Relaxed structures: Pnma GaO2H(100) on I4/mmm K2HgO2(001)

6 cells of GaO2H(100) on 5 of K2HgO2(001), with [001] along [2-10]; the film is strained by −3.2% and −3.8% in the plane and +3.0% along its normal. The learned potential PET-MAD placed the film on the substrate, for up to three pairs of terminations. DFT then relaxed up to 6 Å on each side of the interface, with the rest of the substrate held and the rest of the film rigid, and the same atoms of each slab alone.

The strained slab of Pnma GaO2H(100) alone (48 Ga, 48 H and 96 O atoms), relaxed in r2SCAN+rVV10:
192
Lattice="3.856 7.7119 0 -7.7119 3.856 0 0 0 33.6" pbc="T T F"
O -0.72 3.426 7.24
O -3.291 4.712 7.24
O -5.862 5.996 7.24
O 1.204 7.272 7.242
O -1.367 8.557 7.241
O -3.937 9.844 7.241
H -1.149 2.571 7.45
H -6.29 5.139 7.45
H 0.776 6.415 7.448
H -1.795 7.7 7.448
H -4.367 8.988 7.449
H -3.72 3.856 7.45
Ga -1.642 4.796 8.25
Ga 2.854 7.361 8.248
Ga 0.284 8.646 8.248
Ga -2.287 9.931 8.248
Ga 0.929 3.51 8.251
Ga -4.213 6.081 8.251
O -1.747 1.371 8.67
O -4.318 2.655 8.671
O -6.888 3.941 8.67
O 0.184 5.234 8.667
O -2.388 6.519 8.668
O -4.957 7.806 8.667
O 0.484 2.622 9.864
O -2.086 3.909 9.864
O -4.658 5.19 9.864
O 2.41 6.476 9.862
O -0.158 7.763 9.863
O -2.73 9.045 9.863
Ga -1.314 2.239 10.338
Ga -3.883 3.523 10.338
Ga -6.456 4.809 10.338
Ga 0.612 6.093 10.339
Ga -1.956 7.377 10.34
Ga -4.529 8.664 10.339
H 1.002 3.66 10.856
H -1.564 4.939 10.858
H -4.137 6.23 10.855
H 2.931 7.51 10.858
H 0.357 8.791 10.859
H -2.21 10.081 10.855
O -0.505 0.643 11.227
O -3.077 1.924 11.226
O -5.645 3.213 11.225
O 1.423 4.501 11.23
O -1.146 5.783 11.23
O -3.716 7.072 11.23
O -0.981 2.9 12.327
O -3.552 4.186 12.327
O -6.122 5.471 12.327
O 0.947 6.756 12.327
O -1.624 8.041 12.327
O -4.195 9.327 12.327
H -0.572 3.741 12.726
H -3.142 5.027 12.726
H -5.713 6.312 12.726
H 1.357 7.597 12.726
H -1.214 8.883 12.726
H -3.785 10.168 12.726
Ga -0.181 1.287 13.197
Ga -2.752 2.572 13.197
Ga -5.322 3.857 13.197
Ga 1.747 5.143 13.197
Ga -0.824 6.428 13.197
Ga -3.394 7.713 13.197
O -0.046 4.765 13.717
O -2.617 6.051 13.717
O -5.188 7.336 13.717
O 1.882 8.621 13.717
O -0.689 9.907 13.717
O -3.26 11.192 13.717
O 0.275 2.195 14.854
O -2.295 3.48 14.854
O -4.866 4.765 14.854
O 2.203 6.051 14.854
O -0.367 7.336 14.854
O -2.938 8.621 14.854
Ga -0.502 3.858 15.375
Ga -3.073 5.143 15.375
Ga -5.644 6.428 15.375
Ga 1.426 7.714 15.375
Ga -1.145 8.999 15.375
Ga -3.715 10.284 15.375
H -0.253 1.173 15.845
H -2.824 2.458 15.845
H -5.394 3.744 15.845
H 1.675 5.029 15.845
H -0.896 6.314 15.845
H -3.466 7.599 15.845
O -0.661 0.331 16.243
O -3.232 1.616 16.243
O -5.803 2.901 16.243
O 1.266 4.186 16.243
O -1.304 5.472 16.243
O -3.875 6.757 16.243
O -0.814 3.223 17.349
O -3.385 4.508 17.349
O -5.955 5.794 17.349
O 1.114 7.079 17.349
O -1.457 8.364 17.349
O -4.027 9.65 17.349
H -1.221 2.381 17.75
H -3.792 3.667 17.75
H -6.363 4.952 17.75
H 0.707 6.238 17.75
H -1.864 7.523 17.75
H -4.435 8.808 17.75
Ga 0.952 3.546 18.22
Ga -1.619 4.831 18.22
Ga -4.189 6.116 18.22
Ga 2.88 7.402 18.22
Ga 0.309 8.687 18.22
Ga -2.261 9.972 18.22
O -1.755 1.349 18.747
O -4.326 2.634 18.747
O -6.897 3.92 18.747
O 0.172 5.205 18.747
O -2.398 6.49 18.747
O -4.969 7.776 18.747
O 0.49 2.639 19.877
O -2.081 3.924 19.877
O -4.652 5.21 19.877
O 2.418 6.495 19.877
O -0.153 7.78 19.877
O -2.724 9.066 19.877
Ga -1.302 2.264 20.402
Ga -3.872 3.55 20.402
Ga -6.443 4.835 20.402
Ga 0.626 6.12 20.402
Ga -1.944 7.406 20.402
Ga -4.515 8.691 20.402
H 1.021 3.673 20.871
H -1.55 4.959 20.871
H -4.121 6.244 20.871
H 2.949 7.529 20.871
H 0.378 8.815 20.871
H -2.193 10.1 20.871
O -0.5 0.658 21.274
O -3.07 1.943 21.274
O -5.641 3.228 21.274
O 1.428 4.514 21.274
O -1.142 5.799 21.274
O -3.713 7.085 21.274
O -0.978 2.911 22.38
O -3.549 4.196 22.38
O -6.119 5.481 22.38
O 0.95 6.767 22.38
O -1.621 8.052 22.38
O -4.191 9.337 22.38
H -0.559 3.752 22.759
H -3.13 5.037 22.759
H -5.7 6.323 22.759
H 1.369 7.608 22.759
H -1.202 8.893 22.759
H -3.772 10.179 22.759
Ga -0.169 1.317 23.263
Ga -2.74 2.602 23.263
Ga -5.311 3.887 23.263
Ga 1.759 5.172 23.263
Ga -0.812 6.458 23.263
Ga -3.383 7.743 23.263
O -0.042 4.786 23.736
O -2.612 6.071 23.736
O -5.183 7.356 23.736
O 1.886 8.642 23.736
O -0.684 9.927 23.736
O -3.255 11.212 23.736
O 0.261 2.174 24.94
O -2.31 3.459 24.94
O -4.88 4.744 24.94
O 2.189 6.03 24.94
O -0.382 7.315 24.94
O -2.952 8.6 24.94
Ga -0.484 3.897 25.35
Ga -3.055 5.182 25.35
Ga -5.626 6.468 25.35
Ga 1.444 7.753 25.35
Ga -1.127 9.038 25.35
Ga -3.698 10.324 25.35
H -0.334 0.986 26.13
H -2.905 2.272 26.13
H -5.475 3.557 26.13
H 1.594 4.842 26.13
H -0.977 6.128 26.13
H -3.547 7.413 26.13
O 1.167 3.988 26.364
O -1.403 5.274 26.364
O -3.974 6.559 26.364
O 3.095 7.844 26.364
O 0.525 9.129 26.364
O -2.046 10.415 26.364
